Relaxed structures from a DFT study of aniline adsorbed on α-cristobalite SiO2(101) with 4.9 F per nm²

They can include metastable forms and reference structures, such as a clean host or a free molecule. Learned potentials proposed many of the starting structures, and made any amorphous part.

A slab (C6F8H15NO56Si32), relaxed in r2SCAN+rVV10 with the first 40 atoms held:
118
Lattice="12.8567 0 0 -2.0524 12.6918 0 0 0 29" pbc="T T F"
H 7.08 2.814 5
H 3.353 5.987 5
H -0.375 9.16 5
H 8.755 12.333 5
H 1.73 0.184 5.474
H 10.859 3.357 5.474
H 7.132 6.53 5.474
H 3.405 9.703 5.474
O 5.86 1.102 6.332
O 2.133 4.275 6.332
O 11.262 7.448 6.332
O 7.535 10.621 6.332
Si 6.589 2.542 6.355
Si 2.862 5.715 6.355
Si -0.866 8.888 6.355
Si 8.264 12.061 6.355
Si 2.254 0.294 6.843
O 9.267 0.518 6.773
Si 11.383 3.467 6.843
O 5.539 3.691 6.773
Si 7.656 6.64 6.843
O 1.812 6.864 6.773
Si 3.929 9.813 6.843
O 10.941 10.037 6.773
O 0 2.816 6.898
O 9.129 5.989 6.898
O 5.402 9.162 6.898
O 1.675 12.335 6.898
Si 5.232 0.017 7.345
O 2.383 1.84 7.29
Si 1.505 3.19 7.345
O 11.512 5.013 7.29
Si 10.634 6.363 7.345
O 7.785 8.186 7.29
Si 6.907 9.536 7.345
O 4.058 11.358 7.29
O 7.806 2.577 7.414
O 4.078 5.75 7.414
O 0.351 8.923 7.414
O 9.48 12.096 7.414
Si 9.105 1.719 7.845
Si 5.376 4.892 7.845
Si 1.649 8.064 7.845
Si 10.778 11.237 7.846
O 10.407 2.676 7.865
O 6.68 5.847 7.866
O 2.953 9.019 7.866
O -0.773 12.19 7.865
O 5.261 0.637 8.838
O 1.546 3.838 8.825
O 10.653 6.986 8.838
O 6.936 10.165 8.833
O 8.913 1.124 9.331
O 5.173 4.296 9.329
O 1.442 7.469 9.329
O 10.573 10.648 9.333
O 0.23 2.09 10.222
Si 4.696 0.354 10.322
Si 0.966 3.527 10.298
O 9.332 5.295 10.33
Si 10.096 6.721 10.329
O 5.623 8.442 10.294
Si 6.369 9.876 10.314
O 1.904 11.609 10.31
O 3.652 1.511 10.733
O -0.086 4.675 10.724
O 9.072 7.893 10.747
O 5.318 11.031 10.723
Si 9.515 1.282 10.826
Si 5.767 4.444 10.825
Si 2.042 7.61 10.823
Si -1.681 10.808 10.827
O 10.985 0.629 10.91
O 7.235 3.782 10.911
O 3.515 6.955 10.895
O -0.215 10.134 10.902
O 9.644 2.839 11.235
O 5.914 5.998 11.244
O -1.522 12.362 11.232
Si 12.503 1.014 11.277
Si 8.745 4.167 11.318
Si 5.024 7.335 11.299
O 2.18 9.162 11.251
Si 1.295 10.503 11.311
O 5.901 0.384 11.397
O 2.162 3.548 11.381
O 11.313 6.735 11.388
O 7.567 9.909 11.387
O 8.51 0.503 11.811
Si 3.477 2.717 11.793
O 4.769 3.674 11.826
Si -0.241 5.878 11.79
O 1.061 6.822 11.825
Si 8.891 9.101 11.809
O 10.191 10.043 11.841
Si 5.169 12.242 11.778
F -0.239 1.674 12.693
F 8.786 4.726 12.788
F 5.072 7.923 12.758
F 1.345 11.08 12.773
F 3.284 2.132 13.233
F -0.443 5.291 13.229
F 8.695 8.489 13.243
F 4.999 11.656 13.229
H 7.094 11.329 14.295
N 8.104 11.332 14.29
H 8.985 1.027 14.409
H 8.466 10.493 14.719
C 10.013 1.024 14.751
C 8.674 12.512 14.777
C 10.605 2.201 15.187
H 10.035 3.123 15.159
H 10.551 11.593 15.277
C 9.988 12.52 15.254
C 12.619 1.009 15.697
C 11.91 2.204 15.664
H -0.487 3.125 16
H 0.782 0.993 16.065

A slab (C6F8H15NO56Si32), relaxed in r2SCAN+rVV10 with the first 40 atoms held:
118
Lattice="12.8567 0 0 -2.0524 12.6918 0 0 0 29" pbc="T T F"
H 7.08 2.814 5
H 3.353 5.987 5
H -0.375 9.16 5
H 8.755 12.333 5
H 1.73 0.184 5.474
H 10.859 3.357 5.474
H 7.132 6.53 5.474
H 3.405 9.703 5.474
O 5.86 1.102 6.332
O 2.133 4.275 6.332
O 11.262 7.448 6.332
O 7.535 10.621 6.332
Si 6.589 2.542 6.355
Si 2.862 5.715 6.355
Si -0.866 8.888 6.355
Si 8.264 12.061 6.355
Si 2.254 0.294 6.843
O 9.267 0.518 6.773
Si 11.383 3.467 6.843
O 5.539 3.691 6.773
Si 7.656 6.64 6.843
O 1.812 6.864 6.773
Si 3.929 9.813 6.843
O 10.941 10.037 6.773
O 0 2.816 6.898
O 9.129 5.989 6.898
O 5.402 9.162 6.898
O 1.675 12.335 6.898
Si 5.232 0.017 7.345
O 2.383 1.84 7.29
Si 1.505 3.19 7.345
O 11.512 5.013 7.29
Si 10.634 6.363 7.345
O 7.785 8.186 7.29
Si 6.907 9.536 7.345
O 4.058 11.358 7.29
O 7.806 2.577 7.414
O 4.078 5.75 7.414
O 0.351 8.923 7.414
O 9.48 12.096 7.414
Si 9.103 1.718 7.845
Si 5.376 4.891 7.847
Si 1.651 8.065 7.845
Si 10.778 11.238 7.845
O 10.408 2.673 7.866
O 6.681 5.844 7.865
O 2.952 9.022 7.864
O -0.775 12.192 7.866
O 5.257 0.636 8.838
O 1.53 3.819 8.833
O 10.662 6.982 8.839
O 6.944 10.181 8.827
O 8.895 1.122 9.329
O 5.171 4.302 9.334
O 1.458 7.471 9.33
O 10.576 10.642 9.329
O 5.636 8.425 10.225
Si 4.696 0.366 10.326
O 0.217 2.086 10.282
Si 0.964 3.519 10.312
O 9.359 5.255 10.306
Si 10.097 6.693 10.322
Si 6.367 9.866 10.3
O 1.883 11.63 10.327
O 3.667 1.536 10.734
O -0.087 4.671 10.731
O 9.052 7.847 10.738
O 5.312 11.009 10.729
Si 9.494 1.259 10.824
Si 5.77 4.454 10.83
Si 2.059 7.624 10.826
Si -1.688 10.787 10.826
O 10.966 0.603 10.895
O 7.238 3.784 10.904
O 3.528 6.97 10.91
O -0.219 10.126 10.912
O 5.926 6.007 11.242
O 2.187 9.178 11.244
Si 12.476 0.985 11.295
O 9.631 2.809 11.256
Si 8.749 4.152 11.31
Si 5.047 7.353 11.281
Si 1.291 10.508 11.319
O -1.544 12.34 11.251
O 5.91 0.382 11.389
O 2.161 3.542 11.386
O 11.301 6.72 11.398
O 7.565 9.888 11.382
O 8.515 0.466 11.824
Si 3.487 2.736 11.805
O 4.785 3.68 11.839
Si -0.234 5.887 11.78
O 1.054 6.841 11.809
Si 8.879 9.056 11.794
O 10.173 10.012 11.824
Si 5.159 12.216 11.792
F 5.156 8.016 12.696
F 12.526 1.583 12.75
F 8.802 4.735 12.77
F 1.334 11.07 12.788
F 3.3 2.096 13.228
F -0.403 5.308 13.234
F 8.686 8.475 13.236
F 4.957 11.633 13.232
N 2.669 4.822 14.252
H 1.659 4.851 14.265
H 1.566 7.235 14.417
H 3.007 3.968 14.671
C 3.278 5.978 14.747
C 2.597 7.2 14.755
H 5.14 5 15.195
C 4.601 5.942 15.201
C 3.222 8.349 15.217
H 2.675 9.286 15.219
C 5.213 7.095 15.668
C 4.531 8.307 15.681
H 6.237 7.046 16.021
H 5.016 9.207 16.038

A slab (C6F8H15NO56Si32), relaxed in r2SCAN+rVV10 with the first 40 atoms held:
118
Lattice="12.8567 0 0 -2.0524 12.6918 0 0 0 29" pbc="T T F"
H 7.08 2.814 5
H 3.353 5.987 5
H -0.375 9.16 5
H 8.755 12.333 5
H 1.73 0.184 5.474
H 10.859 3.357 5.474
H 7.132 6.53 5.474
H 3.405 9.703 5.474
O 5.86 1.102 6.332
O 2.133 4.275 6.332
O 11.262 7.448 6.332
O 7.535 10.621 6.332
Si 6.589 2.542 6.355
Si 2.862 5.715 6.355
Si -0.866 8.888 6.355
Si 8.264 12.061 6.355
Si 2.254 0.294 6.843
O 9.267 0.518 6.773
Si 11.383 3.467 6.843
O 5.539 3.691 6.773
Si 7.656 6.64 6.843
O 1.812 6.864 6.773
Si 3.929 9.813 6.843
O 10.941 10.037 6.773
O 0 2.816 6.898
O 9.129 5.989 6.898
O 5.402 9.162 6.898
O 1.675 12.335 6.898
Si 5.232 0.017 7.345
O 2.383 1.84 7.29
Si 1.505 3.19 7.345
O 11.512 5.013 7.29
Si 10.634 6.363 7.345
O 7.785 8.186 7.29
Si 6.907 9.536 7.345
O 4.058 11.358 7.29
O 7.806 2.577 7.414
O 4.078 5.75 7.414
O 0.351 8.923 7.414
O 9.48 12.096 7.414
Si 9.103 1.719 7.843
Si 1.649 8.065 7.845
Si 10.778 11.238 7.844
O 10.409 2.671 7.866
Si 5.378 4.891 7.854
O 6.679 5.849 7.863
O 2.953 9.019 7.866
O -0.774 12.192 7.866
O 5.274 0.639 8.833
O 1.527 3.817 8.834
O 10.674 7.008 8.826
O 6.923 10.165 8.836
O 8.892 1.123 9.326
O 5.204 4.309 9.349
O 1.439 7.472 9.329
O 10.571 10.646 9.33
O 9.346 5.264 10.223
Si 4.695 0.379 10.313
O 0.231 2.102 10.321
Si 0.966 3.542 10.32
Si 10.085 6.701 10.295
O 5.597 8.457 10.3
Si 6.354 9.885 10.32
O 1.891 11.639 10.32
O 3.654 1.553 10.677
O -0.084 4.697 10.726
O 9.034 7.852 10.712
O 5.319 11.047 10.749
Si 9.5 1.281 10.815
Si 2.027 7.629 10.827
Si -1.691 10.791 10.826
O 10.969 0.615 10.886
Si 5.774 4.467 10.862
O 3.493 6.963 10.917
O -0.218 10.138 10.904
O 7.253 3.832 10.976
O 9.656 2.835 11.221
O 2.18 9.184 11.238
Si 12.474 0.991 11.31
Si 8.786 4.184 11.288
O 5.895 6.025 11.269
Si 5 7.356 11.317
Si 1.291 10.52 11.311
O -1.551 12.341 11.256
O 5.899 0.416 11.388
O 2.175 3.59 11.384
O 11.274 6.724 11.386
O 7.566 9.901 11.387
O 8.52 0.504 11.826
Si 3.478 2.727 11.775
O 4.772 3.672 11.839
Si -0.26 5.899 11.79
O 1.024 6.866 11.828
Si 8.877 9.053 11.78
O 10.175 10.002 11.821
Si 5.158 12.267 11.796
F 9.005 4.846 12.702
F 12.499 1.563 12.775
F 5.042 7.98 12.761
F 1.337 11.087 12.777
F 3.224 2.048 13.165
F -0.453 5.307 13.229
F 8.679 8.455 13.217
F 4.956 11.707 13.248
N 7.705 2.799 14.341
H 8.605 3.223 14.511
H 7.654 5.462 14.52
H 7.677 1.853 14.691
C 6.619 3.586 14.738
C 6.711 4.983 14.749
H 5.319 1.907 15.075
C 5.401 2.99 15.071
C 5.601 5.755 15.059
H 5.694 6.834 15.063
C 4.298 3.771 15.382
C 4.383 5.159 15.368
H 3.362 3.287 15.632
H 3.52 5.765 15.614

A slab (C6F8H15NO56Si32), relaxed in r2SCAN+rVV10 with the first 40 atoms held:
118
Lattice="12.8567 0 0 -2.0524 12.6918 0 0 0 29" pbc="T T F"
H 7.08 2.814 5
H 3.353 5.987 5
H -0.375 9.16 5
H 8.755 12.333 5
H 1.73 0.184 5.474
H 10.859 3.357 5.474
H 7.132 6.53 5.474
H 3.405 9.703 5.474
O 5.86 1.102 6.332
O 2.133 4.275 6.332
O 11.262 7.448 6.332
O 7.535 10.621 6.332
Si 6.589 2.542 6.355
Si 2.862 5.715 6.355
Si -0.866 8.888 6.355
Si 8.264 12.061 6.355
Si 2.254 0.294 6.843
O 9.267 0.518 6.773
Si 11.383 3.467 6.843
O 5.539 3.691 6.773
Si 7.656 6.64 6.843
O 1.812 6.864 6.773
Si 3.929 9.813 6.843
O 10.941 10.037 6.773
O 0 2.816 6.898
O 9.129 5.989 6.898
O 5.402 9.162 6.898
O 1.675 12.335 6.898
Si 5.232 0.017 7.345
O 2.383 1.84 7.29
Si 1.505 3.19 7.345
O 11.512 5.013 7.29
Si 10.634 6.363 7.345
O 7.785 8.186 7.29
Si 6.907 9.536 7.345
O 4.058 11.358 7.29
O 7.806 2.577 7.414
O 4.078 5.75 7.414
O 0.351 8.923 7.414
O 9.48 12.096 7.414
Si 9.105 1.716 7.849
Si 5.376 4.892 7.845
Si 1.649 8.065 7.845
Si 10.778 11.238 7.844
O 10.406 2.676 7.864
O 6.68 5.846 7.866
O 2.953 9.018 7.866
O -0.774 12.192 7.865
O 5.253 0.644 8.835
O 1.532 3.821 8.833
O 10.667 7.007 8.828
O 6.94 10.16 8.833
O 8.922 1.11 9.329
O 5.172 4.303 9.333
O 1.442 7.474 9.331
O 10.572 10.648 9.331
Si 4.679 0.387 10.321
O 0.198 2.135 10.317
Si 0.956 3.562 10.316
O 9.302 5.332 10.277
Si 10.078 6.75 10.305
O 5.589 8.489 10.321
Si 6.349 9.918 10.314
O 1.859 11.655 10.319
O 3.646 1.565 10.711
O -0.082 4.734 10.706
O 9.051 7.927 10.702
O 5.316 11.098 10.677
Si 9.496 1.296 10.836
Si 5.758 4.477 10.83
Si 2.029 7.644 10.828
Si -1.693 10.818 10.826
O 7.225 3.816 10.932
O 3.495 6.978 10.926
O -0.232 10.142 10.92
O 10.965 0.637 10.954
O 9.645 2.873 11.159
O 5.904 6.035 11.229
O 2.177 9.201 11.231
O -1.534 12.375 11.224
Si 12.482 1.016 11.324
Si 8.749 4.194 11.272
Si 5.007 7.367 11.317
Si 1.28 10.532 11.316
O 5.874 0.415 11.4
O 2.158 3.598 11.391
O 11.272 6.755 11.39
O 7.548 9.946 11.395
O 8.482 0.536 11.818
Si 3.473 2.755 11.788
O 4.762 3.716 11.841
Si -0.263 5.924 11.781
O 1.025 6.885 11.834
Si 8.868 9.113 11.785
O 10.158 10.072 11.837
Si 5.144 12.269 11.784
F 8.863 4.761 12.742
F 12.592 1.58 12.79
F 5.066 7.925 12.786
F 1.331 11.094 12.783
F 3.266 2.152 13.22
F -0.465 5.309 13.211
F 8.676 8.494 13.212
F 4.953 11.596 13.181
H 7.417 3.14 13.97
H 9.858 3.097 14.1
N 9.847 2.098 14.24
C 7.444 2.229 14.557
H 10.693 1.788 14.693
C 8.672 1.607 14.811
H 5.329 2.202 14.87
C 6.268 1.702 15.074
C 8.686 0.446 15.588
H 7.579 12.643 15.79
C 6.289 0.549 15.85
C 5.454 12.621 16.102
H 5.369 0.14 16.248
H 5.489 11.719 16.702
